Relaxed structures: R3m CsGeI3(11-20) on I-42d CuInS2(101)

2 cells of CsGeI3(11-20) on 3 of CuInS2(101), with [0001] along [1-3-1]; the film is strained by +4.3% and −3.3% in the plane and +0.4% along its normal. The learned potential PET-MAD placed the film on the substrate, for up to three pairs of terminations. DFT then relaxed up to 6 Å on each side of the interface, with the rest of the substrate held and the rest of the film rigid, and the same atoms of each slab alone.

The interface (12 Cs, 30 Cu, 12 Ge, 36 I, 30 In and 60 S atoms), relaxed in r2SCAN+rVV10:
180
Lattice="8.2456 6.1944 0 -8.2456 6.1944 0 0 0 64" pbc="T T F"
S 1.465 2.058 7.2
S -1.284 8.253 7.2
S 4.213 8.253 7.2
Cu -0.006 0.662 7.837
Cu -2.754 6.857 7.837
Cu 2.743 6.857 7.837
Cu 0.31 3.42 8.488
Cu -2.439 9.614 8.488
Cu 3.059 9.614 8.488
S -4.255 5.568 8.667
S 1.242 5.568 8.667
S 6.739 5.568 8.667
In -5.601 7.635 9.248
In -0.104 7.635 9.248
In 5.393 7.635 9.248
S -1.273 3.237 10.032
S 4.224 3.237 10.032
S 1.476 9.432 10.032
In -2.747 5.154 10.616
In 2.75 5.154 10.616
In 0.001 11.348 10.616
S -6.851 7.053 11.355
S -1.354 7.053 11.355
S 4.143 7.053 11.355
Cu 0.013 2.629 11.838
Cu -2.736 8.823 11.838
Cu 2.762 8.823 11.838
S -4.282 4.486 12.45
S 1.215 4.486 12.45
S -1.534 10.68 12.45
Cu -5.497 6.339 13.066
Cu 0 6.339 13.066
Cu 5.497 6.339 13.066
S -1.374 1.927 13.539
S -4.123 8.122 13.539
S 1.374 8.122 13.539
In -2.748 3.852 14.297
In 2.748 3.852 14.297
In 0 10.046 14.297
S -6.712 5.705 14.913
S -1.215 5.705 14.913
S 4.282 5.705 14.913
In 0 1.364 15.529
In -2.748 7.559 15.529
In 2.748 7.559 15.529
S -4.123 3.289 16.288
S 1.374 3.289 16.288
S -1.374 9.483 16.288
Cu -5.497 5.071 16.761
Cu 0 5.071 16.761
Cu 5.497 5.071 16.761
S -4.282 6.925 17.376
S 1.215 6.925 17.376
S 6.712 6.925 17.376
Cu -2.748 2.584 17.992
Cu 2.748 2.584 17.992
Cu 0 8.778 17.992
S -1.374 4.367 18.465
S 4.123 4.367 18.465
S 1.374 10.561 18.465
In 0 0.097 19.224
In -2.748 6.291 19.224
In 2.749 6.291 19.224
S 1.534 1.95 19.839
S -1.215 8.144 19.839
S 4.282 8.144 19.839
In 0 3.803 20.455
In -2.748 9.998 20.455
In 2.748 9.998 20.455
S -4.123 5.728 21.214
S 1.374 5.728 21.214
S 6.871 5.728 21.214
Cu -5.497 7.51 21.687
Cu 0 7.51 21.687
Cu 5.497 7.51 21.687
S -1.534 3.17 22.303
S 3.963 3.17 22.303
S 1.215 9.364 22.303
Cu -2.748 5.023 22.918
Cu 2.748 5.023 22.918
Cu 0 11.217 22.918
S -6.871 6.806 23.391
S -1.374 6.806 23.391
S 4.123 6.806 23.391
In 0 2.536 24.15
In -2.748 8.73 24.15
In 2.748 8.73 24.15
S -3.963 4.389 24.766
S 1.534 4.389 24.766
S -1.215 10.584 24.766
In -5.497 6.243 25.381
In 0 6.243 25.381
In 5.497 6.243 25.381
S -1.374 1.967 26.142
S -4.143 8.176 26.126
S 1.37 8.168 26.154
Cu -2.755 3.743 26.61
Cu 2.761 3.798 26.627
Cu -0.009 9.963 26.656
S -7.005 5.611 27.242
S -1.526 5.593 27.219
S 3.976 5.642 27.256
Cu -2.829 7.38 27.831
Cu -0.059 1.21 27.881
Cu 2.703 7.47 27.934
S -1.556 9.278 28.222
S 1.335 3.026 28.258
S 4.074 9.299 28.303
In -0.019 4.963 29.099
In -5.452 5.098 29.149
In 5.49 5.102 29.19
In 0.368 8.845 29.61
S -3.845 6.825 29.792
S 1.54 6.756 29.793
S 7.079 6.856 29.796
In 2.954 2.584 30.037
In -2.575 2.623 30.123
S 1.204 10.662 30.912
S -1.233 4.372 31.114
S 4.098 4.429 31.083
I 3.807 8.185 32.248
I 1.853 1.762 32.644
Ge -3.651 8.252 33.453
Cs 1.39 5.441 33.809
Ge -2.284 2.011 34.077
I 6.313 5.551 34.131
I -2.898 5.732 34.204
Cs 1.769 10.853 34.362
I -4.336 9.02 35.97
I -0.147 2.544 36.219
I -0.254 8.328 36.22
I 4.159 8.367 36.151
Ge 1.722 2.121 38.221
I -6.395 5.537 38.216
Cs -2.253 5.457 38.215
I 1.85 5.537 38.216
Cs 5.992 5.457 38.215
Ge 1.722 8.315 38.221
I -0.147 2.358 40.276
I -4.269 8.548 40.339
I 3.977 8.548 40.339
I -0.147 8.552 40.276
Ge -2.401 2.121 42.406
Cs -6.376 5.457 42.4
I -2.273 5.537 42.4
Cs 1.87 5.457 42.4
I 5.973 5.537 42.4
Ge -2.401 8.315 42.406
I -0.146 2.354 44.524
I -0.146 8.548 44.524
I -4.27 8.552 44.46
I 3.976 8.552 44.46
Ge 1.722 2.121 46.591
I -6.395 5.537 46.585
Cs -2.253 5.457 46.584
I 1.85 5.537 46.585
Cs 5.992 5.457 46.584
Ge 1.722 8.315 46.591
I -0.147 2.358 48.645
I -0.147 8.552 48.645
I -4.269 8.548 48.708
I 3.977 8.548 48.708
Ge -2.401 2.121 50.775
Cs -6.376 5.457 50.769
I -2.273 5.537 50.769
Cs 1.87 5.457 50.769
I 5.973 5.537 50.769
Ge -2.401 8.315 50.775
I 0.013 2.364 52.788
I 0.013 8.559 52.788
I -4.195 8.53 52.916
I 4.051 8.53 52.916
Cs -2.256 5.354 54.644
Cs 5.989 5.354 54.644
I -6.485 5.572 55.067
I 1.761 5.572 55.067
Ge 1.328 2.112 55.192
Ge 1.328 8.306 55.192
I -0.907 2.185 56.731
I -0.907 8.379 56.731

The strained slab of R3m CsGeI3(11-20) alone (12 Cs, 12 Ge and 36 I atoms), relaxed in r2SCAN+rVV10:
60
Lattice="8.2456 6.1944 0 -8.2456 6.1944 0 0 0 38.4" pbc="T T F"
I -5.027 8.343 6.995
I 3.223 8.345 6.993
Ge -2.806 8.282 8.532
Ge 5.442 8.283 8.533
I -2.383 5.57 8.683
I 5.862 5.57 8.684
Cs 1.864 5.331 9.049
Cs -6.383 5.326 9.051
I -0.06 2.312 10.779
I -0.061 8.506 10.78
I -4.091 8.563 10.935
I 4.154 8.564 10.935
Ge 1.71 2.1 12.918
Cs -2.265 5.436 12.912
Cs 5.98 5.436 12.912
I -6.407 5.516 12.912
I 1.838 5.516 12.912
Ge 1.71 8.294 12.918
I -0.159 2.337 14.972
I -4.281 8.527 15.036
I -0.159 8.531 14.972
I 3.965 8.527 15.036
Ge -2.413 2.1 17.103
Cs -6.388 5.436 17.096
Cs 1.858 5.436 17.096
I -2.284 5.516 17.097
I 5.961 5.516 17.097
Ge -2.413 8.294 17.103
I -0.158 2.333 19.22
I -4.282 8.531 19.157
I -0.158 8.527 19.22
I 3.964 8.531 19.157
Ge 1.71 2.1 21.287
Cs -2.265 5.436 21.281
Cs 5.98 5.436 21.281
I -6.407 5.516 21.281
I 1.838 5.516 21.281
Ge 1.71 8.294 21.287
I -0.159 2.337 23.341
I -0.159 8.531 23.341
I -4.281 8.527 23.405
I 3.965 8.527 23.405
Ge -2.413 2.1 25.472
Cs -6.388 5.436 25.465
Cs 1.858 5.436 25.465
I -2.284 5.516 25.466
I 5.961 5.516 25.466
Ge -2.413 8.294 25.472
I 0.001 2.343 27.485
I 0.001 8.538 27.485
I -4.207 8.509 27.613
I 4.039 8.509 27.613
Cs -2.268 5.333 29.341
Cs 5.978 5.333 29.341
I -6.497 5.551 29.764
I 1.749 5.551 29.764
Ge 1.316 2.091 29.888
Ge 1.316 8.285 29.888
I -0.919 2.164 31.427
I -0.919 8.358 31.427

The interface (12 Cs, 30 Cu, 12 Ge, 36 I, 30 In and 60 S atoms), relaxed in r2SCAN+rVV10:
180
Lattice="8.2456 6.1944 0 -8.2456 6.1944 0 0 0 64" pbc="T T F"
S -4.144 5.666 7.286
S 1.353 5.666 7.286
S 6.85 5.666 7.286
S -1.138 3.288 8.487
S 4.359 3.288 8.487
S 1.611 9.483 8.487
In -5.107 7.411 8.571
In 0.39 7.411 8.571
In 5.887 7.411 8.571
In -2.731 5.019 9.152
In 2.766 5.019 9.152
In 0.017 11.214 9.152
S -6.98 7.021 10.069
S -1.483 7.021 10.069
S 4.014 7.021 10.069
Cu -0.102 2.672 10.427
Cu -2.851 8.867 10.427
Cu 2.646 8.867 10.427
S -4.26 4.461 11.071
S 1.237 4.461 11.071
S -1.512 10.655 11.071
Cu -5.479 6.309 11.673
Cu 0.018 6.309 11.673
Cu 5.515 6.309 11.673
S -1.388 1.922 12.183
S -4.137 8.117 12.183
S 1.36 8.117 12.183
In -2.748 3.852 12.931
In 2.748 3.852 12.931
In 0 10.046 12.931
S -6.712 5.705 13.546
S -1.215 5.705 13.546
S 4.282 5.705 13.546
In 0 1.364 14.162
In -2.748 7.559 14.162
In 2.748 7.559 14.162
S -4.123 3.289 14.921
S 1.374 3.289 14.921
S -1.374 9.483 14.921
Cu -5.497 5.071 15.394
Cu 0 5.071 15.394
Cu 5.497 5.071 15.394
S -4.282 6.925 16.009
S 1.215 6.925 16.009
S 6.712 6.925 16.009
Cu -2.748 2.584 16.625
Cu 2.748 2.584 16.625
Cu 0 8.778 16.625
S -1.374 4.367 17.098
S 4.123 4.367 17.098
S 1.374 10.561 17.098
In 0 0.097 17.857
In -2.748 6.291 17.857
In 2.749 6.291 17.857
S 1.534 1.95 18.473
S -1.215 8.144 18.473
S 4.282 8.144 18.473
In 0 3.803 19.088
In -2.748 9.998 19.088
In 2.748 9.998 19.088
S -4.123 5.728 19.847
S 1.374 5.728 19.847
S 6.871 5.728 19.847
Cu -5.497 7.51 20.32
Cu 0 7.51 20.32
Cu 5.497 7.51 20.32
S -1.534 3.17 20.936
S 3.963 3.17 20.936
S 1.215 9.364 20.936
Cu -2.748 5.023 21.552
Cu 2.748 5.023 21.552
Cu 0 11.217 21.552
S -6.871 6.806 22.024
S -1.374 6.806 22.024
S 4.123 6.806 22.024
In 0 2.536 22.783
In -2.748 8.73 22.783
In 2.748 8.73 22.783
S -3.963 4.389 23.399
S 1.534 4.389 23.399
S -1.215 10.584 23.399
In -5.497 6.243 24.015
In 0 6.243 24.015
In 5.497 6.243 24.015
S -1.374 1.972 24.773
S -4.123 8.167 24.773
S 1.374 8.167 24.773
Cu -2.748 3.755 25.246
Cu 2.748 3.755 25.246
Cu 0 9.95 25.246
S -7.031 5.609 25.862
S -1.534 5.609 25.862
S 3.963 5.609 25.862
Cu 0.002 1.272 26.474
Cu -2.751 7.464 26.478
Cu 2.771 7.48 26.457
S 1.365 3.058 26.948
S -1.358 9.226 26.962
S 4.161 9.229 26.968
In -5.513 4.914 27.697
In 0.003 4.975 27.71
In 5.533 4.975 27.671
S -4.057 6.847 28.275
S 1.503 6.88 28.279
S 7.032 6.851 28.328
In -2.758 2.499 29.027
In 2.617 2.461 29.021
In -0.127 8.602 29.064
S 4.017 4.495 29.613
S -1.434 4.516 29.692
S 1.268 10.604 29.68
Cu -2.517 6.527 29.826
Cu -7.864 6.478 29.855
Cu 2.972 6.595 29.922
Cu -2.789 9.367 30.46
Cu 2.925 9.666 30.748
S 1.376 1.869 31.03
S 4.29 8.001 31.016
Cu -0.01 3.573 31.084
S -1.373 7.933 31.095
I 1.644 5.656 32.168
I -4.707 5.439 32.601
Ge -7.363 5.827 33.242
I -1.073 3.241 33.666
Ge -0.507 5.909 33.854
Cs 3.931 2.974 34.006
I 0.063 9.513 34.165
Cs 3.591 8.38 34.397
I -6.832 6.74 35.779
I 1.173 5.812 36.071
I 5.636 5.873 36.221
I -2.733 6.174 36.198
Cs -0.667 2.985 38.156
I 3.476 3.065 38.157
Ge -4.641 5.843 38.163
Ge 3.604 5.843 38.163
Cs -0.666 9.179 38.156
I 3.476 9.259 38.157
I -2.773 6.08 40.217
I 5.473 6.08 40.217
I -6.897 6.076 40.28
I 1.349 6.076 40.28
Cs 3.456 2.985 42.341
I -0.647 3.065 42.341
Ge -0.519 5.843 42.347
Ge 7.727 5.843 42.347
Cs 3.456 9.179 42.341
I -0.647 9.259 42.341
I -6.895 6.08 44.401
I 1.35 6.08 44.401
I -2.774 6.076 44.465
I 5.472 6.076 44.465
Cs -0.667 2.985 46.525
I 3.476 3.065 46.526
Ge -4.641 5.843 46.532
Ge 3.604 5.843 46.532
Cs -0.666 9.179 46.525
I 3.476 9.259 46.526
I -6.897 6.076 48.65
I -2.773 6.08 48.586
I 1.349 6.076 48.65
I 5.473 6.08 48.586
Cs 3.456 2.985 50.71
I -0.647 3.065 50.71
Ge -0.519 5.843 50.716
Ge 7.727 5.843 50.716
Cs 3.456 9.179 50.71
I -0.647 9.259 50.71
I -2.933 6.086 52.73
I 5.313 6.086 52.73
I -6.97 6.058 52.857
I 1.275 6.057 52.857
Cs -0.664 2.882 54.585
Cs -0.664 9.076 54.585
I 3.565 3.1 55.008
I 3.565 9.294 55.008
Ge -4.248 5.834 55.133
Ge 3.998 5.834 55.133
I -2.013 5.907 56.672
I 6.233 5.907 56.672
